Relaxed structures from a DFT study of these cases:
- (cyclopentadienyl)tris(dimethylamido)hafnium adsorbed on Si(100)-(2×1), with one H on each dimer atom
- the reaction Si-H* + HfCp(NMe2)3 → Si-Hf(C5H5)(NMe2)2* + HNMe2 (HfCp(NMe2)3 = (cyclopentadienyl)tris(dimethylamido)hafnium) on Si(100)-(2×1), with one H on each dimer atom
- the reaction Si-H* + HfCp(NMe2)3 → Si-NMe2* + HfH(C5H5)(NMe2)2 (HfCp(NMe2)3 = (cyclopentadienyl)tris(dimethylamido)hafnium) on Si(100)-(2×1), with one H on each dimer atom

They can include metastable forms and reference structures, such as a clean host or a free molecule. Learned potentials proposed many of the starting structures, and made any amorphous part.

A slab (C2H29NSi56), relaxed in r2SCAN+rVV10 with the first 32 atoms held:
88
Lattice="10.8715 0 0 0 10.8715 0 0 0 32.5" pbc="T T F"
H 0.806 0.806 6.005
H 6.239 0.804 6
H 1.912 1.912 6.005
H 7.35 1.914 6
H 3.524 3.524 6.005
H 8.957 3.522 6
H 4.63 4.63 6.005
H 10.068 4.632 6
H 0.804 6.239 6
H 6.242 6.242 6.005
H 7.348 7.348 6.005
H 1.914 7.35 6
H 3.522 8.957 6
H 8.959 8.959 6.005
H 4.632 10.068 6
H 10.066 10.066 6.005
Si 0 0 6.928
Si 5.436 0 6.928
Si 2.718 2.718 6.928
Si 8.154 2.718 6.928
Si 0 5.436 6.928
Si 5.436 5.436 6.928
Si 2.718 8.154 6.928
Si 8.154 8.154 6.928
Si 4.077 1.359 8.287
Si 9.513 1.359 8.287
Si 1.359 4.077 8.287
Si 6.795 4.077 8.287
Si 4.077 6.795 8.287
Si 9.513 6.795 8.287
Si 1.359 9.513 8.287
Si 6.795 9.513 8.287
Si 8.13 0.023 9.645
Si 5.459 2.693 9.644
Si 10.848 2.741 9.643
Si 8.175 5.415 9.644
Si 2.695 5.458 9.643
Si 0.022 8.13 9.643
Si 5.414 8.178 9.643
Si 2.741 10.849 9.642
Si 1.359 1.359 10.916
Si 4.077 4.075 10.917
Si 6.798 6.801 10.921
Si 9.511 9.511 10.918
Si 6.792 1.357 11.087
Si 9.508 4.074 11.08
Si 1.359 6.794 11.082
Si 4.082 9.519 11.081
Si 2.718 2.716 12.234
Si 5.438 5.436 12.229
Si 8.152 8.163 12.245
Si 0.002 10.867 12.23
Si 8.152 2.715 12.486
Si 10.868 5.43 12.477
Si 2.724 8.157 12.473
Si 5.441 10.868 12.495
Si 9.591 1.278 13.722
Si 4 1.435 13.731
Si 1.429 3.998 13.72
Si 6.716 4.153 13.728
Si 4.155 6.723 13.713
Si 9.439 6.863 13.72
Si 1.292 9.587 13.716
Si 6.888 9.455 13.751
Si 2.208 0.505 14.946
Si 0.505 2.209 14.944
Si 4.909 3.245 14.94
Si 3.211 4.944 14.929
Si 7.646 5.945 14.943
Si 5.941 7.649 14.937
Si 10.39 8.637 14.931
Si 8.711 10.367 14.99
H 8.052 1.994 16.161
H 2.583 0.122 16.341
H 0.122 2.59 16.337
H 2.838 5.321 16.325
H 8.022 5.568 16.34
H 5.544 7.998 16.334
H 10.795 8.249 16.317
H 5.255 2.905 16.351
N 8.433 10.851 16.628
H 6.682 1.152 16.908
C 7.778 1.243 16.907
H 8.649 8.913 17.41
C 8.156 9.856 17.65
H 7.079 9.665 17.759
H 8.085 1.618 17.889
H 8.537 10.198 18.619

A slab (C2H29NSi56), relaxed in r2SCAN+rVV10 with the first 32 atoms held:
88
Lattice="10.8715 0 0 0 10.8715 0 0 0 32.5" pbc="T T F"
H 0.806 0.806 6.005
H 6.239 0.804 6
H 1.912 1.912 6.005
H 7.35 1.914 6
H 3.524 3.524 6.005
H 8.957 3.522 6
H 4.63 4.63 6.005
H 10.068 4.632 6
H 0.804 6.239 6
H 6.242 6.242 6.005
H 7.348 7.348 6.005
H 1.914 7.35 6
H 3.522 8.957 6
H 8.959 8.959 6.005
H 4.632 10.068 6
H 10.066 10.066 6.005
Si 0 0 6.928
Si 5.436 0 6.928
Si 2.718 2.718 6.928
Si 8.154 2.718 6.928
Si 0 5.436 6.928
Si 5.436 5.436 6.928
Si 2.718 8.154 6.928
Si 8.154 8.154 6.928
Si 4.077 1.359 8.287
Si 9.513 1.359 8.287
Si 1.359 4.077 8.287
Si 6.795 4.077 8.287
Si 4.077 6.795 8.287
Si 9.513 6.795 8.287
Si 1.359 9.513 8.287
Si 6.795 9.513 8.287
Si 8.13 0.024 9.645
Si 5.461 2.694 9.644
Si 10.848 2.74 9.644
Si 8.177 5.413 9.642
Si 2.695 5.459 9.643
Si 0.024 8.131 9.643
Si 5.413 8.178 9.643
Si 2.738 10.85 9.644
Si 1.352 1.355 10.922
Si 4.078 4.076 10.916
Si 6.795 6.796 10.916
Si 9.515 9.514 10.918
Si 6.797 1.361 11.087
Si 9.508 4.073 11.081
Si 1.36 6.795 11.082
Si 4.079 9.517 11.081
Si 10.862 0.001 12.246
Si 2.718 2.715 12.229
Si 5.437 5.436 12.232
Si 8.159 8.153 12.231
Si 5.439 0.001 12.486
Si 8.159 2.714 12.492
Si 10.869 5.43 12.475
Si 2.723 8.157 12.477
Si 4 1.437 13.727
Si 1.431 3.998 13.715
Si 6.719 4.153 13.727
Si 4.155 6.724 13.719
Si 9.439 6.864 13.717
Si 6.875 9.434 13.723
Si 1.29 9.585 13.721
Si 9.57 1.266 13.751
Si 2.209 0.507 14.942
Si 0.505 2.211 14.936
Si 4.912 3.243 14.938
Si 3.211 4.941 14.929
Si 7.648 5.944 14.943
Si 5.945 7.646 14.942
Si 10.385 8.639 14.934
Si 8.655 10.319 14.993
H 6.154 0.07 16.176
H 2.587 0.132 16.339
H 0.154 2.606 16.334
H 5.257 2.892 16.346
H 2.836 5.314 16.326
H 8.028 5.567 16.338
H 5.564 8.027 16.336
H 10.772 8.235 16.32
N 8.177 10.592 16.633
C 6.894 0.324 16.94
H 6.956 1.42 16.999
H 10.127 10.413 17.399
C 9.173 0.007 17.651
H 9.341 1.086 17.771
H 6.524 10.827 17.903
H 8.847 10.478 18.618
